Relaxed structures from a DFT study of interstitial H in amorphous Ga-Zn oxide (Ga:Zn = 1:1)

They can include metastable forms and reference structures, such as a clean host or a free molecule. Learned potentials proposed many of the starting structures, and made any amorphous part.

A periodic cell (Ga36HO90Zn36, charge +1), relaxed in HSE06:
163
Lattice="12.65 0 0 0 12.65 0 0 0 12.65" pbc="T T T"
O 5.42 3.419 0.132
O 7.886 7.15 0.08
O 7.216 10.003 0.151
O 10.152 9.19 0.316
Zn 10.707 0.13 0.353
O 5.654 0.469 0.505
Ga 6.549 8.325 0.586
O 11.196 6.524 0.685
Ga 3.969 12.304 0.717
Ga 9.274 3.13 0.812
Ga 3.967 4.197 0.945
O 4.311 10.503 0.935
Zn 7.089 11.853 0.897
Zn 9.552 7.457 1.031
O 10.688 1.93 1.065
Ga 6.204 2.125 1.149
O 2.603 2.932 1.131
Zn 2.582 9.454 1.131
Zn 11.679 9.783 1.238
O 0.905 10.546 1.192
O 1.17 5.848 1.301
O 7.927 2.219 1.761
O 9.636 4.572 1.886
Ga 12.074 5.539 1.941
O 11.304 11.733 1.948
O 4.03 5.602 2.097
O 3.397 0.256 2.369
O 0.604 1.062 2.354
O 6.216 8.324 2.402
Ga 0.468 11.863 2.399
Ga 2.366 1.742 2.514
Ga 11.73 2.177 2.498
Ga 2.406 6.38 2.51
O 2.474 8.21 2.618
O 12.414 3.861 2.707
O 5.307 2.443 2.76
O 6.541 11.896 2.872
Zn 5.505 6.599 2.967
O 9.109 7.282 2.975
O 11.755 8.971 2.988
Zn 5.304 10.129 3.041
Ga 8.585 5.4 3.116
O 6.75 5.119 3.194
Zn 5.129 0.534 3.325
Zn 10.292 11.463 3.47
Zn 0.917 9.081 3.635
Zn 8.514 1.964 3.678
O 11.787 6.251 3.698
Ga 10.712 7.77 3.854
Zn 7.749 8.553 3.948
O 0.961 11.031 3.949
Ga 6.038 3.604 4.029
O 10.709 2.237 4.081
O 9.046 0.184 4.156
O 2.261 2.44 4.183
Zn 1.093 3.921 4.177
O 2.027 5.626 4.166
O 9.083 10.158 4.182
O 3.785 10.275 4.234
Ga 7.67 11.478 4.384
Zn 10.999 4.301 4.582
Zn 3.399 8.482 4.622
O 6.531 9.941 4.646
O 9.245 4.882 4.718
O 4.667 6.953 4.775
O 7.32 2.753 4.998
O 4.422 0.737 5.137
O 4.593 3.807 5.178
Zn 0.525 6.472 5.209
O 1.563 8.207 5.28
O 11.308 11.895 5.282
Zn 3.55 5.436 5.39
Ga 10.626 0.974 5.461
Ga 3.562 2.32 5.48
O 7.558 7.359 5.452
Zn 3.416 11.627 5.497
O 10.658 8.313 5.617
Ga 0.415 11.466 5.631
O 12.571 4.3 5.699
Zn 10.091 10.144 5.93
H 12.382 2.739 6.089
O 7.292 12.068 6.13
Zn 8.462 5.819 6.189
Ga 5.959 6.927 6.153
O 1.794 12.551 6.195
O 12.294 1.791 6.382
Zn 6.145 10 6.493
Zn 5.687 0.364 6.557
O 9.543 1.267 6.891
Zn 7.221 3.223 6.936
O 6.612 5.321 6.999
O 4.706 11.27 7.038
O 2.666 2.486 7.126
O 12.59 6.815 7.121
Zn 1.07 8.498 7.144
O 0.424 10.37 7.109
Ga 10.843 7.428 7.24
Ga 1.215 1.286 7.267
O 3.173 5.607 7.25
O 5.195 8.105 7.334
O 9.905 5.901 7.392
Ga 8.564 12.423 7.416
O 6.032 1.872 7.636
Zn 12.584 4.862 7.567
O 9.53 10.889 7.56
O 7.102 9.769 8.132
Ga 3.007 4.058 8.255
Zn 3.52 7.257 8.253
Zn 10.08 2.266 8.499
O 10.372 8.567 8.561
Ga 1.071 11.194 8.633
O 0.516 0.38 8.747
O 8.486 3.485 8.691
O 2.151 8.512 8.7
O 1.294 4.183 8.835
Zn 5.966 5.342 8.829
Ga 8.792 9.54 8.79
Ga 4.457 11.11 8.838
O 11.364 3.803 8.851
O 7.898 0.184 9.084
Zn 9.805 5.016 9.06
Ga 6.065 8.495 9.086
O 2.738 11.644 9.174
Ga 6.335 1.126 9.277
O 4.524 4.126 9.258
O 5.001 6.915 9.614
O 10.492 0.982 9.846
O 5.104 12.562 9.783
O 7.719 8.089 9.874
O 4.914 9.704 9.895
Ga 0.064 3.729 10.125
Zn 11.308 9.396 10.079
O 0.392 10.279 10.054
Zn 3.32 0.46 10.332
Ga 12.188 0.728 10.354
O 7.116 5.239 10.439
O 9.49 10.37 10.377
Ga 7.835 3.535 10.473
Ga 1.468 8.553 10.459
Zn 9.166 12.439 10.482
O 6.359 2.437 10.551
O 9.883 6.146 10.65
O 3.249 2.293 10.757
Ga 4.708 3.343 10.943
O 12.352 7.949 10.904
Ga 8.135 6.683 10.956
O 2.421 7.027 11.001
O 0.369 2.211 11.059
Ga 4.191 6.668 11.255
O 12.63 5.03 11.381
Ga 11.485 6.465 11.509
O 9.062 3.226 11.703
Zn 4.316 9.667 11.705
O 2.349 9.597 11.79
O 12.135 12.256 11.782
O 3.665 4.962 11.892
Zn 1.138 11.201 11.884
Zn 1.659 5.655 12.069
Ga 8.924 10.216 12.143
O 2.587 0.022 12.196
Zn 1.952 2.005 12.154
O 4.995 7.894 12.359
O 8.897 12.082 12.475

A periodic cell (Ga36HO90Zn36, charge +1), relaxed in r2SCAN:
163
Lattice="12.65 0 0 0 12.65 0 0 0 12.65" pbc="T T T"
O 5.403 3.468 0.147
O 7.882 7.189 0.103
O 7.17 10.012 0.116
Zn 10.676 0.14 0.394
O 10.159 9.255 0.37
O 5.602 0.528 0.489
Ga 6.506 8.338 0.585
O 11.2 6.631 0.696
Ga 3.919 12.34 0.727
Ga 9.264 3.178 0.82
Ga 3.939 4.259 0.946
O 4.26 10.529 0.92
Zn 6.946 11.819 0.859
O 10.648 1.952 1.101
O 2.588 2.986 1.135
Zn 9.541 7.528 1.067
Ga 6.19 2.165 1.175
Zn 2.536 9.47 1.153
Zn 11.687 9.889 1.239
O 1.107 5.826 1.317
O 0.891 10.609 1.251
O 7.901 2.359 1.816
O 9.719 4.632 1.874
Ga 11.979 5.57 1.981
O 11.268 11.827 2.041
O 3.982 5.655 2.108
O 0.596 1.175 2.341
O 3.333 0.277 2.379
O 6.146 8.331 2.399
Ga 0.447 11.981 2.415
Ga 2.37 1.812 2.53
Ga 11.692 2.217 2.536
Ga 2.327 6.403 2.53
H 8.984 0.119 2.649
O 2.374 8.247 2.645
O 5.267 2.445 2.787
O 6.358 11.813 2.805
O 12.323 3.915 2.854
Zn 5.48 6.596 2.975
O 9.12 7.276 2.994
Zn 5.21 10.101 3.049
Ga 8.608 5.42 3.103
O 11.679 9.23 3.131
O 6.76 5.13 3.167
Zn 5.07 0.521 3.329
O 8.832 0.179 3.601
Zn 10.522 10.964 3.613
O 11.77 6.408 3.694
Zn 0.915 9.28 3.734
O 8.867 10.098 3.666
Zn 8.58 2.116 3.828
Ga 10.67 7.897 3.914
Zn 7.687 8.54 3.899
Ga 6.044 3.62 4.016
O 0.957 11.257 4.027
O 10.656 2.181 4.138
O 2.31 2.466 4.221
O 1.994 5.636 4.188
O 3.692 10.256 4.242
Ga 7.63 11.381 4.207
Zn 1.08 3.887 4.302
Zn 3.35 8.45 4.633
Zn 11.012 4.306 4.656
O 9.224 4.79 4.699
O 6.452 9.928 4.679
O 4.628 6.954 4.779
O 7.276 2.762 5.059
O 4.426 0.713 5.16
O 4.629 3.855 5.206
Zn 0.479 6.494 5.229
O 1.501 8.257 5.302
O 11.14 11.81 5.284
Zn 3.506 5.438 5.4
O 7.52 7.301 5.377
Ga 3.642 2.339 5.5
Ga 10.919 1.02 5.571
Zn 3.511 11.542 5.602
O 12.568 4.458 5.726
O 10.629 8.441 5.686
Ga 0.421 11.823 5.686
O 7.495 12.206 5.916
O 0.062 1.111 6.018
Zn 8.435 5.787 6.144
Ga 5.931 6.927 6.145
Zn 5.842 0.37 6.462
Zn 6.173 9.933 6.511
Zn 10.824 10.213 6.601
O 2.023 12.236 6.665
O 9.691 1.331 6.869
Zn 7.138 3.311 6.976
O 6.595 5.338 7.026
O 2.725 2.514 7.138
Zn 0.989 8.58 7.14
O 0.163 10.466 7.073
O 4.866 11.32 7.083
O 12.563 6.86 7.184
Ga 10.801 7.422 7.248
Ga 1.376 1.25 7.329
O 3.159 5.641 7.27
O 5.204 8.135 7.33
Ga 8.635 12.497 7.339
O 9.83 5.923 7.397
O 5.99 1.891 7.595
Zn 12.603 4.87 7.593
O 9.553 11.001 7.734
Zn 3.485 7.316 8.235
O 7.098 9.824 8.163
Ga 3.01 4.092 8.287
O 10.412 8.684 8.508
Ga 1.151 11.261 8.548
Zn 10.028 2.295 8.566
O 2.139 8.618 8.649
O 8.459 3.522 8.705
O 0.587 0.46 8.827
Ga 8.779 9.586 8.831
O 11.346 3.821 8.863
O 1.288 4.159 8.857
Zn 5.963 5.39 8.857
Ga 4.522 11.16 8.871
O 7.928 0.295 9.005
Zn 9.795 5.043 9.076
Ga 6.062 8.515 9.103
Ga 6.328 1.172 9.246
O 4.535 4.154 9.277
O 2.786 11.587 9.304
O 4.971 6.951 9.601
O 5.138 12.605 9.846
O 10.493 0.992 9.868
O 7.732 8.104 9.86
O 4.929 9.726 9.926
O 0.403 10.353 9.983
Zn 11.307 9.507 10.101
Ga 0.039 3.752 10.157
Zn 3.318 0.479 10.361
Ga 12.191 0.744 10.399
Ga 1.442 8.62 10.423
O 9.482 10.39 10.432
Ga 7.818 3.574 10.498
O 7.091 5.28 10.476
Zn 9.139 12.446 10.451
O 6.353 2.462 10.556
O 9.882 6.202 10.641
O 3.229 2.319 10.76
O 2.372 7.056 10.932
O 12.326 8.034 10.896
Ga 4.7 3.359 10.963
Ga 8.134 6.716 10.979
O 0.315 2.251 11.138
Ga 4.145 6.701 11.238
O 12.604 5.094 11.372
Ga 11.476 6.541 11.519
O 9.082 3.285 11.702
Zn 4.268 9.704 11.707
O 2.294 9.615 11.813
O 12.099 12.245 11.816
O 3.617 5.003 11.889
Zn 1.125 11.233 11.875
Zn 1.624 5.721 12.088
O 2.533 0.063 12.21
Zn 1.931 2.051 12.172
Ga 8.91 10.267 12.205
O 4.946 7.917 12.357
O 8.847 12.137 12.488

A periodic cell (Ga36HO90Zn36, charge +1), relaxed in HSE06:
163
Lattice="12.65 0 0 0 12.65 0 0 0 12.65" pbc="T T T"
O 5.39 3.459 0.143
O 7.882 7.197 0.094
O 7.181 10.011 0.126
Zn 10.679 0.143 0.395
O 10.16 9.251 0.369
O 5.608 0.525 0.5
Ga 6.511 8.342 0.587
O 11.194 6.601 0.688
Ga 3.924 12.343 0.727
Ga 9.256 3.18 0.826
Ga 3.934 4.258 0.939
O 4.254 10.537 0.907
Zn 6.953 11.816 0.868
O 10.642 1.955 1.108
O 2.585 2.987 1.132
Zn 9.544 7.518 1.062
Ga 6.187 2.167 1.17
Zn 2.534 9.488 1.158
O 1.116 5.834 1.317
Zn 11.679 9.891 1.254
O 0.884 10.619 1.256
O 7.894 2.351 1.808
O 9.687 4.627 1.881
Ga 12.001 5.584 1.981
O 11.261 11.825 2.048
O 3.98 5.656 2.097
O 0.589 1.173 2.344
O 3.335 0.291 2.369
O 6.15 8.327 2.397
Ga 0.435 11.981 2.421
Ga 2.361 1.813 2.522
Ga 11.69 2.221 2.534
Ga 2.334 6.408 2.529
O 2.368 8.247 2.642
H 9.029 0.101 2.68
O 5.277 2.448 2.784
O 12.314 3.921 2.844
O 6.361 11.815 2.818
Zn 5.478 6.594 2.977
O 9.129 7.277 2.994
Ga 8.603 5.426 3.113
O 11.676 9.227 3.138
Zn 5.226 10.099 3.071
O 6.759 5.131 3.175
Zn 5.067 0.528 3.323
O 8.835 0.18 3.618
Zn 10.53 10.951 3.628
O 11.783 6.421 3.682
Zn 0.914 9.281 3.737
O 8.865 10.108 3.675
Zn 8.572 2.11 3.812
Ga 10.672 7.892 3.916
Zn 7.694 8.547 3.904
Ga 6.042 3.621 4.014
O 0.943 11.26 4.03
O 10.665 2.176 4.138
O 2.304 2.474 4.208
O 2.001 5.641 4.182
Ga 7.63 11.384 4.219
Zn 1.077 3.901 4.287
O 3.702 10.246 4.252
Zn 11.01 4.292 4.638
Zn 3.34 8.444 4.635
O 9.236 4.819 4.705
O 6.462 9.933 4.692
O 4.628 6.952 4.785
O 7.287 2.784 5.048
O 4.425 0.718 5.157
O 4.621 3.843 5.195
Zn 0.479 6.494 5.225
O 1.496 8.258 5.305
O 11.145 11.806 5.293
Zn 3.512 5.433 5.398
O 7.509 7.303 5.375
Ga 3.628 2.335 5.489
Ga 10.921 1.014 5.57
Zn 3.515 11.544 5.601
O 12.565 4.463 5.713
O 10.628 8.44 5.683
Ga 0.419 11.823 5.691
O 7.492 12.216 5.92
O 0.057 1.103 6.027
Zn 8.433 5.801 6.148
Ga 5.931 6.923 6.147
Zn 5.833 0.367 6.465
Zn 6.167 9.927 6.522
Zn 10.828 10.214 6.623
O 2.02 12.239 6.651
O 9.7 1.319 6.871
Zn 7.122 3.309 6.969
O 6.589 5.337 7.027
O 2.719 2.508 7.129
Zn 0.982 8.575 7.144
O 0.169 10.472 7.082
O 4.865 11.317 7.085
O 12.55 6.86 7.178
Ga 10.796 7.425 7.244
Ga 1.378 1.239 7.325
O 3.166 5.636 7.268
O 5.212 8.124 7.337
Ga 8.633 12.498 7.34
O 9.808 5.949 7.415
O 5.999 1.881 7.601
Zn 12.6 4.868 7.581
O 9.54 11.001 7.735
Zn 3.489 7.31 8.245
O 7.101 9.814 8.167
Ga 3.009 4.088 8.276
O 10.414 8.699 8.491
Zn 10.028 2.292 8.567
Ga 1.141 11.262 8.561
O 8.462 3.516 8.717
O 2.126 8.595 8.655
O 0.59 0.458 8.826
O 1.29 4.159 8.842
Ga 8.778 9.586 8.833
O 11.35 3.824 8.856
Zn 5.955 5.39 8.863
Ga 4.518 11.159 8.869
O 7.929 0.293 9.006
Zn 9.793 5.037 9.074
Ga 6.064 8.517 9.107
Ga 6.335 1.171 9.25
O 4.526 4.152 9.275
O 2.784 11.593 9.285
O 4.972 6.954 9.611
O 5.14 12.604 9.833
O 10.498 0.989 9.868
O 7.731 8.098 9.857
O 4.928 9.729 9.92
O 0.4 10.348 9.987
Ga 0.045 3.758 10.141
Zn 11.308 9.492 10.096
Zn 3.331 0.473 10.364
Ga 12.192 0.754 10.396
Ga 1.439 8.617 10.428
O 9.479 10.377 10.435
Zn 9.146 12.434 10.443
O 6.348 2.467 10.548
Ga 7.814 3.574 10.501
O 7.099 5.28 10.47
O 9.88 6.201 10.641
O 3.234 2.316 10.757
O 12.326 8.023 10.895
Ga 4.696 3.358 10.957
Ga 8.135 6.716 10.976
O 2.382 7.068 10.952
O 0.321 2.26 11.119
Ga 4.149 6.706 11.245
O 12.614 5.099 11.352
Ga 11.474 6.531 11.513
O 9.063 3.288 11.714
Zn 4.259 9.696 11.703
O 2.286 9.615 11.813
O 12.11 12.264 11.816
O 3.624 5.009 11.888
Zn 1.128 11.238 11.882
Zn 1.625 5.724 12.083
O 2.547 0.066 12.206
Zn 1.935 2.05 12.162
Ga 8.915 10.264 12.207
O 4.958 7.92 12.353
O 8.859 12.127 12.483

A periodic cell (Ga36HO90Zn36, charge +1), relaxed in r2SCAN:
163
Lattice="12.65 0 0 0 12.65 0 0 0 12.65" pbc="T T T"
O 5.408 3.445 0.105
O 7.872 7.128 0.135
O 7.165 10.009 0.178
Zn 10.673 0.14 0.4
O 10.134 9.188 0.368
O 5.613 0.465 0.491
Ga 6.532 8.309 0.59
O 11.193 6.552 0.745
Ga 3.897 12.363 0.673
Ga 9.254 3.129 0.795
O 4.203 10.539 0.912
Zn 7.096 11.896 0.912
O 10.686 1.963 1.049
Ga 3.958 4.226 0.961
Ga 6.169 2.129 1.118
O 2.592 2.966 1.135
Zn 9.539 7.458 1.097
Zn 2.441 9.4 1.098
Zn 11.661 9.858 1.223
O 0.86 10.583 1.199
O 1.166 5.882 1.338
O 7.899 2.179 1.719
O 9.614 4.55 1.891
Ga 12.078 5.592 2.032
O 11.28 11.796 1.994
O 4.027 5.632 2.127
O 0.593 1.142 2.314
O 3.339 0.265 2.352
O 6.142 8.363 2.417
Ga 0.448 11.942 2.396
Ga 2.35 1.792 2.529
Ga 11.709 2.233 2.501
Ga 2.391 6.415 2.562
Zn 5.147 10.172 2.615
O 5.242 2.454 2.718
O 2.422 8.273 2.662
O 12.386 3.911 2.812
O 6.433 11.835 2.863
Zn 5.499 6.596 3.022
O 9.129 7.222 3.021
O 11.639 9.214 3.109
O 6.757 5.109 3.219
Ga 8.615 5.363 3.166
Zn 5.053 0.518 3.291
Zn 10.384 11.032 3.505
Zn 8.567 1.888 3.59
O 8.779 10.065 3.637
O 11.839 6.443 3.706
Zn 0.834 9.24 3.743
Ga 10.673 7.873 3.927
Zn 7.666 8.514 3.861
Ga 6.02 3.586 3.991
O 1.049 11.214 3.975
O 9.072 0.108 4.104
O 10.643 2.198 4.062
O 2.295 2.446 4.22
O 2.029 5.636 4.208
Zn 1.078 3.895 4.299
O 4.079 10.286 4.259
Ga 7.707 11.438 4.267
Zn 3.37 8.547 4.597
H 5.484 10.043 4.696
Zn 10.956 4.103 4.787
O 9.218 4.773 4.781
O 4.645 7.01 4.8
O 7.244 2.568 4.926
O 6.485 9.911 4.869
O 4.536 0.77 5.166
O 4.631 3.827 5.207
Zn 0.507 6.491 5.235
O 11.198 11.612 5.211
Ga 10.625 0.782 5.341
O 1.555 8.297 5.291
Zn 3.562 5.458 5.415
O 7.532 7.313 5.356
Ga 3.601 2.325 5.524
Zn 3.6 11.639 5.621
Ga 0.422 11.827 5.612
O 12.56 4.431 5.73
O 10.624 8.4 5.703
O 12.504 1.041 5.939
Zn 6.347 1.078 5.91
O 7.342 12.093 6.092
Zn 8.486 5.874 6.176
Ga 5.957 7.021 6.171
O 2.017 12.361 6.503
Zn 10.849 10.186 6.57
Zn 6.358 10.376 6.723
O 9.643 1.236 6.842
O 2.616 2.536 7.113
O 6.636 5.406 7.07
Zn 1.057 8.599 7.14
O 0.211 10.469 7.061
O 4.6 10.966 7.104
Ga 1.212 1.271 7.193
Zn 7.168 3.51 7.179
O 12.615 6.867 7.165
O 3.151 5.633 7.266
Ga 10.852 7.41 7.273
O 9.877 5.911 7.436
Ga 8.628 12.443 7.426
O 6.069 2.012 7.547
O 5.215 8.037 7.46
Zn 12.633 4.876 7.589
O 9.544 10.921 7.712
Ga 2.987 4.085 8.274
Zn 3.506 7.285 8.271
O 7.133 9.807 8.296
Zn 10.084 2.259 8.463
O 10.438 8.627 8.567
Ga 1.031 11.274 8.571
O 8.52 3.51 8.715
O 2.136 8.555 8.693
O 0.502 0.474 8.759
O 11.372 3.783 8.84
O 1.297 4.25 8.904
Zn 5.921 5.445 8.892
Ga 8.819 9.528 8.881
Ga 4.356 11.09 8.864
O 7.869 0.236 9.05
Ga 6.266 1.134 9.143
Zn 9.838 5.016 9.112
O 4.527 4.146 9.25
Ga 6.052 8.508 9.154
O 2.652 11.585 9.335
O 4.959 6.946 9.716
O 5.008 12.625 9.686
O 10.443 0.978 9.833
O 7.725 8.06 9.925
O 4.918 9.737 9.969
O 0.355 10.314 10.003
Ga 0.047 3.738 10.154
Zn 11.287 9.458 10.18
Zn 3.23 0.525 10.273
Ga 12.141 0.744 10.367
Ga 1.424 8.587 10.441
O 6.32 2.409 10.491
Ga 7.799 3.506 10.476
O 7.091 5.221 10.476
O 9.487 10.378 10.46
Zn 9.102 12.457 10.492
O 9.886 6.148 10.69
O 3.192 2.342 10.751
Ga 4.694 3.342 10.929
Ga 8.13 6.649 11.005
O 2.356 7.056 11.024
O 12.322 7.998 10.966
O 0.31 2.223 11.109
Ga 4.122 6.696 11.324
O 12.596 5.041 11.416
Ga 11.478 6.494 11.57
O 9.053 3.206 11.682
Zn 4.257 9.672 11.72
O 2.288 9.62 11.799
Zn 1.098 11.237 11.839
O 12.068 12.242 11.782
O 3.607 4.981 11.919
Zn 1.624 5.661 12.103
O 2.514 0.069 12.177
Zn 1.908 2.05 12.173
Ga 8.895 10.226 12.217
O 4.921 7.915 12.45
O 8.849 12.107 12.501

A periodic cell (Ga36HO90Zn36, charge +1), relaxed in HSE06:
163
Lattice="12.65 0 0 0 12.65 0 0 0 12.65" pbc="T T T"
O 5.401 3.446 0.078
O 7.87 7.141 0.132
O 7.172 10.008 0.183
Zn 10.68 0.138 0.401
O 10.133 9.183 0.373
O 5.607 0.459 0.478
Ga 6.534 8.316 0.597
O 11.177 6.513 0.744
Ga 3.898 12.36 0.679
Ga 9.253 3.125 0.797
O 4.202 10.542 0.919
Zn 7.102 11.903 0.9
Ga 3.96 4.216 0.958
O 10.682 1.96 1.058
Ga 6.158 2.126 1.083
O 2.588 2.965 1.126
Zn 9.539 7.451 1.102
Zn 2.443 9.415 1.107
Zn 11.652 9.858 1.244
O 0.857 10.589 1.203
O 1.166 5.887 1.347
O 7.891 2.135 1.657
O 9.581 4.52 1.92
Ga 12.088 5.599 2.04
O 11.279 11.789 1.997
O 4.022 5.628 2.117
O 3.345 0.277 2.347
O 0.594 1.138 2.314
O 6.146 8.359 2.419
Ga 0.44 11.94 2.401
Ga 2.349 1.794 2.52
Ga 11.716 2.234 2.496
Ga 2.395 6.413 2.566
Zn 5.156 10.181 2.623
O 5.213 2.48 2.662
O 2.418 8.266 2.663
O 12.379 3.913 2.804
O 6.441 11.849 2.861
Zn 5.494 6.592 3.026
O 9.135 7.215 3.029
O 11.636 9.212 3.119
O 6.753 5.109 3.22
Ga 8.607 5.36 3.185
Zn 5.062 0.547 3.278
Zn 8.575 1.833 3.521
Zn 10.381 11.041 3.521
O 8.778 10.063 3.645
O 11.848 6.459 3.698
Zn 0.834 9.242 3.748
Ga 10.672 7.873 3.931
Zn 7.665 8.516 3.869
Ga 6.013 3.574 3.953
O 1.035 11.216 3.976
O 9.094 0.084 4.103
O 10.657 2.179 4.056
O 2.297 2.456 4.205
O 2.035 5.634 4.209
Zn 1.071 3.901 4.291
O 4.084 10.278 4.262
Ga 7.709 11.437 4.263
Zn 3.366 8.544 4.598
H 5.49 10.048 4.702
O 7.23 2.5 4.788
Zn 10.938 4.075 4.782
O 9.218 4.788 4.796
O 4.645 7.004 4.81
O 6.484 9.926 4.87
O 4.551 0.781 5.156
O 4.641 3.812 5.19
Zn 0.506 6.489 5.231
O 11.207 11.614 5.226
Ga 10.636 0.781 5.347
O 1.552 8.298 5.296
Zn 3.571 5.445 5.412
O 7.513 7.309 5.358
Ga 3.599 2.32 5.507
Zn 3.622 11.648 5.621
Ga 0.427 11.828 5.617
O 12.546 4.431 5.717
O 10.62 8.398 5.704
Zn 6.379 1.113 5.886
O 12.511 1.036 5.951
O 7.354 12.107 6.084
Zn 8.475 5.879 6.184
Ga 5.948 7.028 6.182
O 2.025 12.366 6.482
Zn 10.852 10.188 6.58
Zn 6.372 10.414 6.723
O 9.655 1.231 6.845
O 2.625 2.527 7.102
O 6.629 5.424 7.105
Zn 1.046 8.595 7.144
O 0.221 10.476 7.072
O 4.604 10.959 7.107
Ga 1.226 1.257 7.191
O 12.6 6.864 7.159
Zn 7.103 3.559 7.344
O 3.162 5.621 7.267
Ga 10.843 7.409 7.268
Ga 8.636 12.445 7.419
O 6.099 1.997 7.55
O 9.85 5.935 7.458
O 5.206 8.016 7.483
Zn 12.631 4.871 7.575
O 9.538 10.921 7.715
Ga 2.991 4.075 8.264
Zn 3.494 7.276 8.284
O 7.142 9.779 8.272
Zn 10.082 2.26 8.47
O 10.438 8.635 8.553
Ga 1.023 11.27 8.588
O 2.111 8.53 8.706
O 0.511 0.471 8.759
O 8.525 3.516 8.758
O 11.374 3.792 8.835
O 1.3 4.237 8.884
Zn 5.896 5.492 8.932
Ga 8.818 9.524 8.878
Ga 4.354 11.091 8.86
O 7.877 0.222 9.044
Ga 6.284 1.121 9.149
Zn 9.846 5.023 9.122
O 4.533 4.14 9.24
Ga 6.047 8.52 9.156
O 2.653 11.583 9.322
O 4.934 6.97 9.747
O 5.01 12.629 9.666
O 10.45 0.978 9.835
O 7.714 8.058 9.922
O 4.934 9.758 9.972
O 0.351 10.31 10.012
Ga 0.052 3.747 10.139
Zn 11.287 9.441 10.17
Zn 3.244 0.516 10.277
Ga 12.147 0.756 10.363
O 6.328 2.413 10.478
Ga 7.795 3.52 10.507
O 7.089 5.231 10.489
Ga 1.417 8.585 10.457
O 9.481 10.358 10.462
Zn 9.121 12.431 10.475
O 3.199 2.34 10.737
O 9.882 6.166 10.694
Ga 4.693 3.338 10.915
Ga 8.128 6.66 11.009
O 12.318 7.994 10.979
O 0.317 2.235 11.09
O 2.351 7.071 11.063
O 12.602 5.051 11.392
Ga 4.11 6.705 11.355
Ga 11.474 6.489 11.573
O 9.064 3.251 11.692
Zn 4.253 9.669 11.718
O 2.288 9.626 11.801
Zn 1.1 11.241 11.849
O 12.08 12.262 11.777
O 3.603 4.988 11.927
Zn 1.619 5.657 12.113
O 2.528 0.07 12.173
Zn 1.915 2.049 12.157
Ga 8.898 10.218 12.221
O 4.924 7.924 12.461
O 8.862 12.094 12.491
